Relaxed structures from a DFT study of Li on Zn's site next to interstitial H in InGaZnO4 (P2/m)

They can include metastable forms and reference structures, such as a clean host or a free molecule. Learned potentials proposed many of the starting structures, and made any amorphous part.

A periodic cell (Ga24HIn24LiO96Zn23, charge +1, net moment 1 μB), relaxed in HSE06:
169
Lattice="-6.6269 -7.6318 8.5523 -6.6422 7.5823 -8.6074 -3.3892 -9.5682 -8.6349" pbc="T T T"
Li -9.971 -2.16 -17.004
O -9.991 -1.924 -14.98
O -13.312 -5.782 -12.854
O -6.706 -5.772 -12.805
O -8.385 -2.901 -12.811
O -10.022 -5.771 -12.702
O -10.008 -0.076 -12.708
O -8.313 2.797 -12.662
O -11.639 -2.91 -12.645
In -11.674 -4.845 -11.663
In -8.361 -4.819 -11.716
In -6.694 -1.954 -11.697
In -9.997 -1.986 -11.591
In -8.324 0.904 -11.597
O -11.702 -6.765 -10.697
O -6.723 -3.872 -10.688
O -8.367 -6.72 -10.574
O -8.342 -1.028 -10.643
O -10.004 -3.897 -10.547
Ga -14.968 -6.753 -8.699
Zn -11.675 -6.738 -8.711
Zn -5.072 -6.697 -8.71
Zn -6.688 -3.862 -8.704
Zn -8.33 -1.025 -8.652
Zn -9.993 1.813 -8.663
Ga -13.37 -9.621 -8.634
Ga -6.81 -9.537 -8.631
Ga -8.392 -6.71 -8.635
Ga -10.021 -3.88 -8.597
Ga -11.676 -1.041 -8.586
Ga -5.027 -1.016 -8.603
Ga -6.662 1.822 -8.581
Ga -8.323 4.586 -8.611
O -13.388 -7.728 -8.436
O -6.778 -7.677 -8.421
O -8.405 -4.844 -8.403
O -10.056 -2.003 -8.431
O -6.698 3.7 -8.369
O -9.971 -7.65 -8.318
O -11.624 -4.803 -8.314
O -4.976 -4.784 -8.302
O -6.619 -1.939 -8.277
O -8.272 0.919 -8.29
O -15.124 -6.827 -6.574
O -13.368 -9.604 -6.457
O -6.689 -9.627 -6.541
O -10.041 -3.889 -6.455
O -11.689 -1.055 -6.465
O -8.344 4.762 -6.508
O -9.939 -9.544 -6.363
O -8.383 -6.754 -6.45
O -11.61 -6.694 -6.357
O -4.91 -6.717 -6.414
O -3.4 -3.877 -6.43
O -5.044 -1.026 -6.416
O -6.698 1.831 -6.42
O -13.263 -3.853 -6.339
O -6.6 -3.839 -6.329
O -8.263 -0.979 -6.333
O -9.9 1.891 -6.33
O -4.929 4.759 -6.282
Ga -14.968 -10.548 -6.223
Ga -8.335 -10.523 -6.174
Ga -9.992 -7.664 -6.159
Ga -11.64 -4.814 -6.153
Zn -11.666 -10.536 -6.105
Zn -13.343 -7.673 -6.107
Zn -6.673 -7.663 -6.077
Zn -8.329 -4.811 -6.068
Ga -4.99 -4.809 -6.143
Ga -6.641 -1.952 -6.132
Ga -8.294 0.904 -6.124
Zn -5.013 -10.503 -5.963
Ga -3.369 -7.684 -5.958
Zn -9.984 -1.959 -6.025
Zn -3.342 -1.94 -6.029
Zn -4.987 0.91 -6.037
Zn -6.638 3.773 -6.049
O -8.318 -10.507 -4.239
O -10.001 -7.672 -4.219
O -11.643 -4.815 -4.211
O -5.006 -4.832 -4.199
O -13.292 -1.947 -4.19
O -6.661 -1.949 -4.187
O -8.305 0.905 -4.186
O -9.99 -13.353 -4.144
O -11.636 -10.519 -4.118
O -6.635 -7.653 -4.096
O -13.317 -7.647 -4.118
O -8.309 -4.79 -4.082
O -11.597 0.899 -4.089
O -9.974 -1.927 -4.049
O -3.299 -1.91 -4.035
O -4.955 0.933 -4.044
In -11.669 -12.434 -3.128
In -8.34 -12.421 -3.133
In -9.998 -9.574 -3.108
In -6.683 -9.557 -3.056
In -11.649 -6.724 -3.106
In -8.335 -6.71 -3.104
In -13.289 -3.868 -3.115
In -9.983 -3.851 -3.071
In -6.665 -3.849 -3.083
In -3.346 -3.838 -3.077
In -8.315 -0.995 -3.06
In -4.995 -0.988 -3.067
In -9.949 1.864 -3.093
In -6.639 1.874 -3.065
In -3.323 1.902 -3.056
In -5.027 -6.697 -3.013
In -11.647 -0.978 -3.002
In -1.653 -0.939 -3.034
O -11.689 -14.356 -2.147
O -6.713 -11.486 -2.089
O -8.36 -8.62 -2.094
O -10.006 -5.777 -2.093
O -11.668 -2.921 -2.074
O -5.015 -2.909 -2.071
O -6.662 -0.045 -2.066
O -8.327 -14.318 -2.033
O -9.99 -11.482 -1.999
O -11.657 -8.63 -1.995
O -13.289 -5.766 -1.971
O -3.37 -5.737 -2.041
O -5.026 -8.604 -1.927
O -6.676 -5.75 -1.95
O -8.308 -2.898 -1.947
O -1.669 -2.861 -1.909
O -9.962 -0.028 -1.94
O -3.311 -0.016 -1.903
H -9.971 -15.89 -0.9
O -9.942 -15.352 -0.07
Ga -10.006 -11.489 -0.058
Zn -6.684 -11.47 -0.102
Zn -8.333 -8.62 -0.103
Zn -9.978 -5.766 -0.111
Zn -11.617 -2.896 -0.094
Zn -5 -2.888 -0.09
Zn -6.668 -0.017 -0.083
Ga -6.679 -5.757 -0.006
Ga -8.327 -2.899 -0.006
O -1.756 -1.032 0.141
O -8.4 -12.474 0.163
O -10.046 -9.616 0.154
O -11.685 -6.773 0.169
O -5.072 -6.735 0.2
O -6.71 -3.877 0.202
O -8.361 -1.015 0.197
O -6.636 -9.544 0.294
O -8.272 -6.684 0.298
O -9.92 -3.834 0.29
O -3.301 -3.828 0.323
O -11.537 -0.993 0.343
O -4.963 -0.946 0.31
O -8.347 -2.905 2.139
O -6.692 -5.771 2.164
O -9.908 -5.722 2.246
O -8.257 -8.581 2.252
O -4.907 -2.83 2.258
Ga -8.299 -6.697 2.428
Ga -9.94 -3.839 2.438
Zn -8.336 -12.449 2.502
Ga -6.651 -9.551 2.466
Zn -4.981 -6.696 2.532
Zn -6.636 -3.821 2.502
Ga -3.301 -3.802 2.458
O -8.312 -6.695 4.377
In -6.64 -5.713 5.407
O -6.685 -7.568 6.593

A periodic cell (Ga24HIn24LiO96Zn23), relaxed in HSE06:
169
Lattice="-6.6269 -7.6318 8.5523 -6.6422 7.5823 -8.6074 -3.3892 -9.5682 -8.6349" pbc="T T T"
O -9.967 -1.915 -14.955
O -13.341 -5.803 -12.839
O -6.707 -5.778 -12.804
O -8.37 -2.912 -12.811
O -10 -5.784 -12.691
O -11.639 -2.91 -12.701
O -10.005 -0.062 -12.712
O -8.314 2.788 -12.673
In -11.677 -4.839 -11.719
In -8.358 -4.825 -11.704
In -6.698 -1.956 -11.697
In -10.007 -1.993 -11.639
In -8.326 0.904 -11.598
O -11.701 -6.753 -10.706
O -6.722 -3.874 -10.681
O -8.354 -1.034 -10.656
O -8.359 -6.728 -10.565
O -10.011 -3.894 -10.561
Ga -14.97 -6.755 -8.696
Zn -11.67 -6.737 -8.724
Zn -5.076 -6.716 -8.709
Zn -6.689 -3.867 -8.698
Zn -8.334 -1.022 -8.667
Ga -13.373 -9.624 -8.638
Ga -6.707 -9.608 -8.613
Ga -8.371 -6.738 -8.626
Ga -10.019 -3.886 -8.616
Ga -5.031 -1.007 -8.603
Ga -6.675 1.852 -8.582
O -13.384 -7.728 -8.441
O -6.763 -7.714 -8.414
O -8.405 -4.856 -8.412
O -10.057 -2.006 -8.429
O -6.72 3.73 -8.381
Li -6.66 7.35 -8.399
O -9.971 -7.654 -8.319
O -11.623 -4.802 -8.314
O -4.978 -4.793 -8.3
O -6.622 -1.938 -8.284
O -8.273 0.92 -8.302
O -15.118 -6.82 -6.58
O -13.367 -9.605 -6.463
O -8.388 -6.748 -6.456
O -10.04 -3.89 -6.457
O -11.692 -1.055 -6.47
O -6.75 -9.594 -6.444
O -9.955 -9.547 -6.365
O -11.611 -6.693 -6.357
O -4.906 -6.714 -6.408
O -3.4 -3.872 -6.44
O -5.042 -1.025 -6.429
O -6.698 1.827 -6.435
O -8.342 4.68 -6.41
O -13.262 -3.849 -6.342
O -6.6 -3.837 -6.334
O -8.262 -0.978 -6.338
O -9.906 1.879 -6.346
O -4.928 4.759 -6.284
Ga -14.974 -10.545 -6.232
Ga -8.345 -10.52 -6.168
Ga -9.994 -7.667 -6.165
Ga -11.641 -4.811 -6.159
Zn -11.671 -10.538 -6.102
Zn -5.036 -10.523 -6.103
Zn -13.342 -7.675 -6.112
Zn -6.677 -7.664 -6.076
Zn -8.331 -4.81 -6.072
Ga -4.988 -4.812 -6.143
Ga -6.642 -1.949 -6.137
Ga -8.295 0.906 -6.131
Ga -3.364 -7.686 -5.964
Zn -9.985 -1.958 -6.04
Zn -3.339 -1.936 -6.02
Zn -4.99 0.913 -6.042
Zn -6.638 3.767 -6.044
O -8.353 -10.521 -4.221
O -10.002 -7.671 -4.221
O -11.646 -4.812 -4.215
O -5.003 -4.824 -4.201
O -13.298 -1.94 -4.191
O -6.658 -1.945 -4.193
O -8.303 0.907 -4.192
O -9.997 -13.358 -4.142
O -11.64 -10.523 -4.114
O -13.318 -7.65 -4.121
O -6.637 -7.628 -4.088
O -8.309 -4.786 -4.084
O -9.97 -1.924 -4.061
O -11.585 0.906 -4.103
O -4.966 0.937 -4.056
O -3.296 -1.906 -4.037
In -11.672 -12.44 -3.125
In -8.347 -12.426 -3.124
In -10.001 -9.575 -3.1
In -6.679 -9.562 -3.108
In -11.652 -6.721 -3.112
In -8.335 -6.708 -3.099
In -13.298 -3.862 -3.112
In -9.985 -3.847 -3.078
In -6.661 -3.844 -3.086
In -3.337 -3.831 -3.07
In -8.313 -0.991 -3.067
In -4.986 -0.981 -3.061
In -9.95 1.865 -3.089
In -6.637 1.873 -3.057
In -3.325 1.889 -3.052
In -5.025 -6.692 -3.009
In -11.646 -0.973 -3.017
In -1.654 -0.941 -2.97
O -11.691 -14.359 -2.147
O -6.704 -11.481 -2.108
O -8.351 -8.624 -2.103
O -10.008 -5.775 -2.097
O -11.663 -2.917 -2.083
O -5.019 -2.906 -2.072
O -6.664 -0.046 -2.065
O -8.33 -14.319 -2.026
O -10 -11.488 -1.991
O -11.661 -8.626 -1.996
O -13.288 -5.765 -1.977
O -3.371 -5.734 -2.04
O -8.309 -2.896 -1.954
O -5.024 -8.611 -1.944
O -6.676 -5.74 -1.949
O -1.673 -2.881 -1.93
O -9.957 -0.028 -1.946
O -3.332 -0.008 -1.924
H -9.952 -15.906 -0.887
O -9.941 -15.353 -0.066
Ga -10.009 -11.49 -0.052
Zn -6.679 -11.467 -0.126
Zn -8.329 -8.62 -0.112
Zn -9.982 -5.762 -0.111
Zn -3.343 -5.739 -0.052
Zn -11.633 -2.894 -0.097
Zn -4.988 -2.878 -0.083
Zn -6.641 -0.027 -0.078
Ga -5.033 -8.623 0.002
Ga -6.679 -5.754 -0.006
Ga -8.328 -2.896 -0.011
Ga -1.691 -2.875 0.018
O -10.049 -9.612 0.142
O -8.396 -12.469 0.157
O -11.694 -6.761 0.16
O -5.07 -6.734 0.187
O -6.71 -3.872 0.2
O -8.357 -1.015 0.19
O -1.751 -1.027 0.24
O -6.632 -9.545 0.285
O -8.274 -6.682 0.288
O -9.923 -3.829 0.283
O -3.289 -3.804 0.325
O -11.544 -0.99 0.334
O -4.936 -0.943 0.315
O -8.349 -2.907 2.14
O -8.257 -8.581 2.232
O -6.695 -5.772 2.156
O -9.907 -5.72 2.239
O -4.914 -2.834 2.271
Ga -8.3 -6.699 2.434
Ga -9.944 -3.838 2.44
Zn -8.334 -12.445 2.497
Ga -6.652 -9.548 2.47
Zn -4.982 -6.698 2.524
Zn -6.636 -3.819 2.503
Ga -3.303 -3.813 2.464
O -8.312 -6.703 4.375
In -6.638 -5.718 5.403
O -6.653 -7.547 6.57
